Relaxed structures from a DFT study of Ru on Rh's site at the 1/2⟨110⟩ 60° dislocation in Rh (Fm-3m)

They can include metastable forms and reference structures, such as a clean host or a free molecule. Learned potentials proposed many of the starting structures, and made any amorphous part.

The defect in the dipole's cell (Rh629Ru), relaxed in PBEsol with the first 423 atoms held:
630
Lattice="40.6923 0 -0.6684 1.2043 26.2167 0.6924 0 0 8.0214" pbc="T T T"
Rh 19.523 1.009 -0.283
Rh 39.639 9.877 -0.299
Rh 25.884 3.016 -0.175
Rh 21.156 3.115 -0.21
Rh 22.783 5.244 -0.15
Rh 38.204 7.618 -0.202
Rh 30.61 3.037 -0.112
Rh 35.337 3.162 -0.056
Rh 27.461 5.187 -0.125
Rh 32.133 5.243 -0.098
Rh 36.815 5.379 -0.078
Rh 24.398 7.395 -0.107
Rh 29.011 7.377 -0.102
Rh 19.806 7.525 -0.113
Rh 33.62 7.463 -0.122
Rh 21.406 9.667 -0.066
Rh 38.6 1.124 0.007
Rh 40.088 3.338 0.003
Rh 2.021 7.829 0.24
Rh 0.868 5.543 0.703
Rh 38.303 25.131 0.701
Rh 2.701 1.299 0.774
Rh 41.566 23.092 0.764
Rh 7.524 1.367 0.937
Rh 4.237 3.482 0.891
Rh 40.325 14.306 0.942
Rh 17.13 1.117 1.041
Rh 12.33 1.321 1.006
Rh 9.119 3.534 1.036
Rh 40.47 7.722 1.049
Rh 38.845 12.043 1.031
Rh 21.91 0.917 1.071
Rh 23.523 3.05 1.142
Rh 18.78 3.206 1.115
Rh 13.991 3.427 1.091
Rh 5.761 5.64 1.101
Rh 37.373 9.78 1.11
Rh 28.246 3.013 1.191
Rh 25.124 5.201 1.198
Rh 29.797 5.202 1.227
Rh 20.435 5.313 1.179
Rh 34.471 5.305 1.249
Rh 15.682 5.508 1.171
Rh 10.679 5.668 1.161
Rh 22.096 7.448 1.227
Rh 26.704 7.371 1.234
Rh 31.317 7.41 1.23
Rh 35.918 7.533 1.186
Rh 17.535 7.624 1.223
Rh 13.092 7.872 1.235
Rh 36.211 1.033 1.312
Rh 32.972 3.09 1.255
Rh 37.709 3.246 1.306
Rh 39.172 5.462 1.281
Rh 8.712 7.89 1.279
Rh 23.683 9.601 1.267
Rh 19.139 9.757 1.275
Rh 14.644 9.988 1.295
Rh 10.167 10.113 1.344
Rh 20.701 11.896 1.32
Rh 16.198 12.118 1.341
Rh 4.257 7.856 1.431
Rh 5.706 10.07 1.444
Rh 7.198 12.293 1.428
Rh 11.697 12.292 1.371
Rh 17.765 14.255 1.383
Rh 13.247 14.443 1.402
Rh 8.709 14.504 1.432
Rh 14.805 16.59 1.442
Rh 2.382 25.305 1.436
Rh 2.685 12.212 1.54
Rh 4.172 14.444 1.496
Rh 1.112 16.556 1.548
Rh 5.676 16.668 1.478
Rh 10.244 16.691 1.451
Rh 16.405 18.732 1.489
Rh 2.59 18.792 1.498
Rh 7.199 18.879 1.478
Rh 11.812 18.861 1.483
Rh 18.137 20.854 1.539
Rh 4.077 21.012 1.474
Rh 13.427 21.012 1.526
Rh 8.749 21.069 1.501
Rh 5.6 23.218 1.488
Rh 7.151 25.407 1.544
Rh 1.209 9.975 1.613
Rh 19.818 22.943 1.608
Rh 15.054 23.141 1.586
Rh 10.326 23.24 1.551
Rh 11.919 25.398 1.622
Rh 16.687 25.248 1.658
Rh 0.304 1.219 2.051
Rh 1.797 3.434 2.077
Rh 40.692 25.222 2.07
Rh 5.11 1.342 2.204
Rh 40.986 18.722 2.196
Rh 9.931 1.367 2.315
Rh 6.673 3.512 2.323
Rh 3.327 5.594 2.303
Rh 41.111 12.137 2.288
Rh 19.523 1.009 2.391
Rh 14.732 1.227 2.363
Rh 16.392 3.313 2.441
Rh 11.568 3.517 2.406
Rh 39.639 9.877 2.374
Rh 25.884 3.016 2.499
Rh 21.156 3.115 2.464
Rh 22.783 5.244 2.524
Rh 27.461 5.187 2.549
Rh 18.073 5.403 2.511
Rh 13.223 5.612 2.504
Rh 8.193 5.663 2.482
Rh 38.204 7.618 2.472
Rh 30.61 3.037 2.562
Rh 35.337 3.162 2.617
Rh 32.133 5.243 2.576
Rh 36.815 5.379 2.596
Rh 24.398 7.395 2.567
Rh 29.011 7.377 2.572
Rh 19.806 7.525 2.561
Rh 33.62 7.463 2.552
Rh 15.296 7.746 2.563
Rh 10.905 7.923 2.589
Rh 21.406 9.667 2.608
Rh 16.886 9.868 2.619
Rh 38.6 1.124 2.681
Rh 40.088 3.338 2.677
Rh 6.492 7.859 2.666
Rh 7.936 10.096 2.723
Rh 12.404 10.082 2.652
Rh 18.446 12.002 2.666
Rh 13.949 12.223 2.691
Rh 9.446 12.31 2.731
Rh 15.511 14.36 2.73
Rh 4.946 12.263 2.812
Rh 6.442 14.485 2.795
Rh 10.978 14.492 2.751
Rh 17.072 16.499 2.775
Rh 3.393 16.621 2.843
Rh 7.96 16.694 2.798
Rh 12.528 16.655 2.783
Rh 18.676 18.633 2.826
Rh 4.893 18.845 2.82
Rh 14.114 18.809 2.823
Rh 9.506 18.885 2.816
Rh 1.739 20.95 2.801
Rh 6.413 21.054 2.822
Rh 3.238 23.165 2.794
Rh 4.764 25.371 2.82
Rh 2.021 7.829 2.913
Rh 3.464 10.04 2.855
Rh 1.901 14.385 2.884
Rh 15.775 20.943 2.871
Rh 11.086 21.055 2.852
Rh 17.43 23.051 2.935
Rh 7.963 23.243 2.859
Rh 12.687 23.206 2.908
Rh 9.538 25.418 2.928
Rh 19.08 25.14 3.009
Rh 14.3 25.339 2.979
Rh 2.701 1.299 3.447
Rh 0.868 5.543 3.376
Rh 41.566 23.092 3.438
Rh 38.303 25.131 3.375
Rh 7.524 1.367 3.611
Rh 4.237 3.482 3.565
Rh 40.325 14.306 3.616
Rh 21.91 0.917 3.744
Rh 17.13 1.117 3.714
Rh 12.33 1.321 3.679
Rh 9.119 3.534 3.71
Rh 40.47 7.722 3.722
Rh 38.845 12.043 3.705
Rh 23.523 3.05 3.816
Rh 18.78 3.206 3.788
Rh 13.991 3.427 3.765
Rh 15.682 5.508 3.845
Rh 5.761 5.64 3.775
Rh 10.679 5.668 3.835
Rh 37.373 9.78 3.784
Rh 28.247 3.013 3.864
Rh 32.972 3.09 3.929
Rh 25.124 5.201 3.871
Rh 29.797 5.202 3.901
Rh 20.435 5.313 3.852
Rh 34.471 5.305 3.923
Rh 22.096 7.448 3.901
Rh 26.704 7.371 3.908
Rh 31.317 7.41 3.904
Rh 35.918 7.533 3.86
Rh 17.535 7.624 3.897
Rh 13.092 7.872 3.909
Rh 23.683 9.601 3.941
Rh 19.139 9.757 3.949
Rh 36.211 1.033 3.985
Rh 37.709 3.246 3.98
Rh 39.172 5.462 3.955
Rh 8.712 7.89 3.953
Rh 14.644 9.988 3.969
Rh 10.167 10.113 4.018
Rh 20.7 11.896 3.994
Rh 16.198 12.118 4.015
Rh 11.697 12.292 4.044
Rh 4.257 7.856 4.105
Rh 5.706 10.07 4.117
Rh 7.198 12.293 4.102
Rh 17.765 14.255 4.057
Rh 13.247 14.443 4.076
Rh 8.709 14.504 4.106
Rh 14.805 16.59 4.116
Rh 10.244 16.691 4.125
Rh 4.077 21.012 4.148
Rh 2.382 25.305 4.11
Rh 2.685 12.212 4.213
Rh 4.172 14.444 4.17
Rh 1.112 16.556 4.222
Rh 5.676 16.668 4.152
Rh 16.405 18.732 4.162
Rh 2.59 18.792 4.172
Rh 7.199 18.879 4.152
Rh 11.812 18.861 4.156
Rh 18.137 20.854 4.213
Rh 13.427 21.012 4.2
Rh 8.749 21.069 4.175
Rh 5.6 23.218 4.161
Rh 10.326 23.24 4.225
Rh 7.151 25.407 4.217
Rh 1.209 9.975 4.286
Rh 19.818 22.943 4.282
Rh 15.054 23.141 4.26
Rh 16.687 25.248 4.332
Rh 11.919 25.398 4.295
Rh 0.304 1.219 4.725
Rh 40.692 25.222 4.744
Rh 1.797 3.434 4.751
Rh 5.11 1.342 4.877
Rh 40.986 18.722 4.87
Rh 14.732 1.227 5.036
Rh 9.931 1.367 4.989
Rh 6.672 3.512 4.996
Rh 3.327 5.594 4.977
Rh 39.639 9.877 5.048
Rh 41.111 12.137 4.962
Rh 19.523 1.009 5.065
Rh 21.156 3.115 5.138
Rh 16.392 3.313 5.115
Rh 11.568 3.517 5.079
Rh 38.204 7.618 5.146
Rh 25.884 3.016 5.173
Rh 30.61 3.037 5.236
Rh 22.783 5.244 5.198
Rh 27.461 5.187 5.223
Rh 32.133 5.243 5.25
Rh 18.073 5.403 5.184
Rh 13.223 5.612 5.177
Rh 8.193 5.663 5.156
Rh 24.398 7.395 5.241
Rh 29.011 7.377 5.246
Rh 19.806 7.525 5.234
Rh 33.62 7.463 5.226
Rh 15.296 7.746 5.237
Rh 35.337 3.162 5.291
Rh 40.088 3.338 5.35
Rh 36.815 5.379 5.27
Rh 6.492 7.859 5.34
Rh 10.905 7.923 5.263
Rh 21.406 9.667 5.282
Rh 16.886 9.868 5.293
Rh 12.404 10.082 5.325
Rh 18.446 12.002 5.34
Rh 38.6 1.124 5.354
Rh 7.936 10.096 5.397
Rh 13.949 12.223 5.365
Rh 9.446 12.31 5.404
Rh 15.511 14.36 5.403
Rh 10.978 14.492 5.425
Rh 17.072 16.499 5.448
Rh 3.464 10.04 5.529
Rh 4.946 12.263 5.486
Rh 6.442 14.485 5.469
Rh 3.393 16.621 5.517
Rh 7.96 16.694 5.472
Rh 12.528 16.655 5.456
Rh 18.676 18.633 5.5
Rh 4.893 18.845 5.494
Rh 14.114 18.809 5.497
Rh 9.506 18.885 5.49
Rh 1.739 20.95 5.475
Rh 15.775 20.943 5.544
Rh 6.413 21.054 5.496
Rh 11.086 21.055 5.526
Rh 3.238 23.165 5.468
Rh 7.963 23.243 5.533
Rh 4.764 25.371 5.494
Rh 2.021 7.829 5.587
Rh 1.901 14.385 5.557
Rh 17.43 23.051 5.608
Rh 12.687 23.206 5.582
Rh 9.538 25.418 5.602
Rh 19.08 25.14 5.682
Rh 14.3 25.339 5.653
Rh 0.868 5.543 6.05
Rh 38.303 25.131 6.049
Rh 2.701 1.299 6.121
Rh 41.566 23.092 6.112
Rh 4.237 3.482 6.239
Rh 7.524 1.367 6.284
Rh 40.325 14.306 6.29
Rh 21.91 0.917 6.418
Rh 17.13 1.117 6.388
Rh 12.33 1.321 6.353
Rh 13.991 3.427 6.438
Rh 9.119 3.534 6.383
Rh 5.761 5.64 6.449
Rh 40.47 7.722 6.396
Rh 38.845 12.043 6.378
Rh 23.523 3.05 6.489
Rh 28.247 3.013 6.538
Rh 18.78 3.206 6.462
Rh 25.124 5.201 6.545
Rh 20.435 5.313 6.526
Rh 15.682 5.508 6.518
Rh 10.679 5.668 6.509
Rh 35.918 7.533 6.533
Rh 37.373 9.78 6.457
Rh 32.972 3.09 6.603
Rh 29.797 5.202 6.575
Rh 34.471 5.305 6.596
Rh 39.172 5.462 6.629
Rh 22.096 7.448 6.574
Rh 26.704 7.371 6.581
Rh 31.317 7.41 6.577
Rh 17.535 7.624 6.571
Rh 8.712 7.89 6.627
Rh 13.092 7.872 6.583
Rh 23.683 9.601 6.614
Rh 19.139 9.757 6.622
Rh 14.644 9.988 6.643
Rh 36.211 1.033 6.659
Rh 37.709 3.246 6.654
Rh 10.167 10.113 6.691
Rh 20.701 11.896 6.667
Rh 16.198 12.118 6.689
Rh 11.697 12.292 6.718
Rh 17.765 14.255 6.731
Rh 4.257 7.856 6.778
Rh 5.706 10.071 6.791
Rh 7.198 12.293 6.775
Rh 4.172 14.444 6.843
Rh 13.247 14.443 6.75
Rh 8.709 14.504 6.78
Rh 14.805 16.59 6.79
Rh 5.676 16.668 6.826
Rh 10.244 16.691 6.799
Rh 16.405 18.732 6.836
Rh 2.59 18.792 6.846
Rh 7.199 18.879 6.826
Rh 11.812 18.861 6.83
Rh 4.077 21.012 6.821
Rh 8.749 21.069 6.848
Rh 5.6 23.218 6.835
Rh 2.382 25.305 6.784
Rh 2.685 12.212 6.887
Rh 1.112 16.556 6.895
Rh 18.137 20.854 6.886
Rh 13.427 21.012 6.874
Rh 15.054 23.141 6.934
Rh 10.326 23.24 6.898
Rh 7.151 25.407 6.891
Rh 1.209 9.975 6.96
Rh 19.818 22.943 6.956
Rh 16.687 25.248 7.006
Rh 11.919 25.398 6.969
Rh 0.304 1.219 7.398
Rh 1.797 3.434 7.424
Rh 40.692 25.222 7.417
Rh 40.986 18.722 7.544
Rh 5.11 1.342 7.551
Rh 41.111 12.137 7.635
Rh 14.732 1.227 7.71
Rh 9.931 1.367 7.662
Rh 6.672 3.512 7.67
Rh 3.327 5.594 7.651
Rh 16.392 3.313 7.788
Rh 11.568 3.517 7.753
Rh 8.193 5.663 7.829
Rh 18.073 5.403 7.858
Rh 13.223 5.612 7.851
Rh 15.296 7.746 7.911
Rh 10.905 7.924 7.936
Rh 6.492 7.859 8.014
Rh 16.886 9.868 7.967
Rh 12.404 10.082 7.999
Rh 18.446 12.002 8.014
Rh 13.949 12.223 8.038
Rh 7.936 10.096 8.07
Rh 9.446 12.31 8.078
Rh 15.511 14.36 8.078
Rh 6.442 14.485 8.143
Rh 10.978 14.492 8.1
Rh 17.072 16.499 8.123
Rh 7.96 16.694 8.146
Rh 12.528 16.655 8.131
Rh 1.739 20.95 8.149
Rh 3.238 23.165 8.142
Rh 3.464 10.04 8.202
Rh 4.946 12.263 8.16
Rh 1.901 14.385 8.232
Rh 3.393 16.621 8.191
Rh 18.676 18.633 8.174
Rh 4.893 18.845 8.168
Rh 14.114 18.809 8.171
Rh 9.506 18.885 8.164
Rh 15.775 20.943 8.219
Rh 6.413 21.054 8.171
Rh 11.086 21.055 8.2
Rh 7.963 23.243 8.207
Rh 4.764 25.371 8.168
Rh 17.43 23.051 8.283
Rh 12.687 23.206 8.256
Rh 14.3 25.339 8.327
Rh 9.538 25.418 8.276
Rh 19.08 25.14 8.357
Rh 29.059 0.848 -0.171
Rh 24.291 0.859 -0.248
Rh 35.098 9.699 -0.171
Rh 36.579 11.948 -0.232
Rh 33.525 14.044 -0.157
Rh 33.828 0.948 -0.062
Rh 25.967 9.565 -0.075
Rh 30.534 9.588 -0.101
Rh 27.503 11.753 -0.054
Rh 32.038 11.813 -0.117
Rh 22.964 11.813 -0.026
Rh 24.514 13.964 0.009
Rh 29.015 13.971 -0.048
Rh 26.046 16.141 0.036
Rh 23.12 18.384 0.142
Rh 27.504 18.36 0.096
Rh 25.536 20.585 0.213
Rh 30.443 20.602 0.258
Rh 27.092 22.721 0.337
Rh 22.22 22.828 0.285
Rh 23.88 24.935 0.37
Rh 28.685 24.889 0.434
Rh 31.968 22.77 0.469
Rh 33.509 24.954 0.598
Rh 35.34 20.711 0.665
Rh 36.814 22.916 0.703
Rh 40.087 20.876 0.785
Rh 38.701 18.636 0.912
Rh 37.266 16.375 1.011
Rh 26.673 0.838 1.118
Rh 35.793 14.116 1.098
Rh 34.199 18.424 1.147
Rh 31.446 0.883 1.227
Rh 32.817 9.636 1.208
Rh 34.31 11.87 1.169
Rh 31.267 13.991 1.246
Rh 32.747 16.217 1.204
Rh 28.251 9.562 1.253
Rh 25.234 11.764 1.3
Rh 29.769 11.774 1.257
Rh 26.766 13.946 1.323
Rh 28.275 16.158 1.337
Rh 22.262 14.033 1.361
Rh 23.808 16.174 1.401
Rh 19.326 16.389 1.431
Rh 29.724 18.39 1.372
Rh 25.303 18.334 1.469
Rh 20.916 18.51 1.488
Rh 22.987 20.643 1.546
Rh 28.015 20.591 1.564
Rh 24.642 22.738 1.643
Rh 32.873 20.656 1.725
Rh 29.535 22.742 1.719
Rh 26.278 24.889 1.732
Rh 21.478 25.029 1.687
Rh 31.099 24.912 1.839
Rh 34.409 22.817 1.966
Rh 35.905 25.033 1.997
Rh 37.731 20.792 2.097
Rh 39.194 23.008 2.074
Rh 39.531 16.473 2.274
Rh 36.44 18.529 2.339
Rh 24.291 0.857 2.426
Rh 36.579 11.948 2.442
Rh 38.059 14.21 2.353
Rh 35.004 16.277 2.443
Rh 29.059 0.848 2.502
Rh 35.099 9.698 2.503
Rh 33.526 14.043 2.517
Rh 33.828 0.948 2.612
Rh 25.967 9.565 2.599
Rh 30.534 9.587 2.573
Rh 22.965 11.813 2.648
Rh 27.503 11.752 2.62
Rh 32.039 11.809 2.557
Rh 29.016 13.965 2.627
Rh 30.507 16.189 2.617
Rh 31.955 18.405 2.637
Rh 24.515 13.965 2.682
Rh 20.013 14.138 2.71
Rh 26.045 16.144 2.71
Rh 21.568 16.267 2.756
Rh 23.117 18.384 2.817
Rh 27.506 18.364 2.772
Rh 25.529 20.589 2.889
Rh 30.44 20.611 2.932
Rh 20.528 20.748 2.879
Rh 27.09 22.722 3.01
Rh 22.22 22.829 2.959
Rh 23.88 24.934 3.043
Rh 31.967 22.771 3.146
Rh 28.684 24.89 3.108
Rh 35.342 20.711 3.339
Rh 33.508 24.953 3.272
Rh 36.814 22.916 3.376
Rh 40.088 20.876 3.459
Rh 38.7 18.636 3.585
Rh 37.265 16.375 3.685
Rh 26.673 0.838 3.793
Rh 34.31 11.87 3.843
Rh 35.793 14.116 3.772
Rh 34.201 18.423 3.813
Rh 31.446 0.883 3.9
Rh 28.251 9.562 3.927
Rh 32.817 9.636 3.882
Rh 29.769 11.773 3.932
Rh 31.267 13.992 3.916
Rh 32.746 16.218 3.878
Rh 25.234 11.764 3.974
Rh 26.766 13.948 3.998
Rh 22.263 14.033 4.034
Rh 28.277 16.162 4.005
Rh 23.808 16.173 4.075
Rh 19.326 16.389 4.105
Rh 25.305 18.333 4.133
Rh 29.717 18.408 4.083
Rh 20.916 18.51 4.161
Rh 22.986 20.644 4.221
Rh 28.008 20.594 4.235
Rh 24.642 22.738 4.318
Rh 32.879 20.656 4.399
Rh 29.534 22.741 4.395
Rh 26.278 24.888 4.406
Rh 21.479 25.029 4.361
Rh 31.098 24.912 4.513
Rh 34.41 22.817 4.64
Rh 39.194 23.008 4.748
Rh 35.905 25.034 4.67
Rh 37.731 20.792 4.771
Rh 39.531 16.473 4.948
Rh 38.059 14.21 5.027
Rh 36.438 18.529 5.013
Rh 24.291 0.858 5.1
Rh 36.579 11.948 5.115
Rh 35.004 16.278 5.117
Rh 29.059 0.848 5.176
Rh 30.534 9.588 5.247
Rh 35.098 9.699 5.177
Rh 32.038 11.813 5.232
Rh 33.525 14.043 5.19
Rh 33.828 0.948 5.285
Rh 25.967 9.565 5.273
Rh 22.964 11.813 5.322
Rh 27.503 11.753 5.294
Rh 29.015 13.97 5.302
Rh 30.502 16.21 5.299
Rh 31.955 18.407 5.315
Rh 24.514 13.964 5.356
Rh 20.014 14.138 5.384
Rh 26.047 16.143 5.385
Rh 21.568 16.267 5.43
Rh 23.121 18.384 5.491
Rh 27.504 18.368 5.452
Rh 25.53 20.586 5.563
Rh 30.448 20.6 5.604
Rh 20.527 20.748 5.553
Rh 22.22 22.829 5.633
Rh 27.095 22.719 5.685
Rh 23.88 24.934 5.717
Rh 31.969 22.77 5.821
Rh 28.685 24.888 5.781
Rh 33.509 24.954 5.945
Rh 35.344 20.711 6.013
Rh 36.814 22.916 6.05
Rh 40.087 20.876 6.132
Rh 38.701 18.636 6.26
Rh 35.793 14.116 6.446
Rh 37.265 16.375 6.359
Rh 26.673 0.838 6.466
Rh 34.31 11.87 6.517
Rh 34.198 18.424 6.491
Rh 31.446 0.883 6.574
Rh 28.251 9.563 6.6
Rh 32.817 9.635 6.556
Rh 25.233 11.763 6.647
Rh 29.769 11.775 6.605
Rh 31.266 13.998 6.591
Rh 32.751 16.214 6.551
Rh 26.763 13.942 6.671
Rh 22.263 14.033 6.708
Rh 23.808 16.173 6.749
Rh 28.281 16.181 6.682
Ru 29.72 18.415 6.745
Rh 19.326 16.389 6.779
Rh 25.306 18.33 6.812
Rh 20.916 18.51 6.835
Rh 22.987 20.644 6.895
Rh 28.024 20.579 6.91
Rh 24.644 22.737 6.991
Rh 21.479 25.029 7.034
Rh 32.884 20.659 7.075
Rh 29.536 22.746 7.068
Rh 26.279 24.888 7.08
Rh 31.099 24.912 7.187
Rh 34.412 22.819 7.314
Rh 35.906 25.034 7.344
Rh 37.73 20.792 7.445
Rh 39.194 23.008 7.422
Rh 39.531 16.473 7.621
Rh 38.059 14.21 7.701
Rh 36.438 18.53 7.686
Rh 35.004 16.279 7.792
Rh 30.506 16.207 7.957
Rh 31.956 18.405 7.975
Rh 20.014 14.138 8.057
Rh 21.568 16.267 8.104
Rh 20.528 20.748 8.227
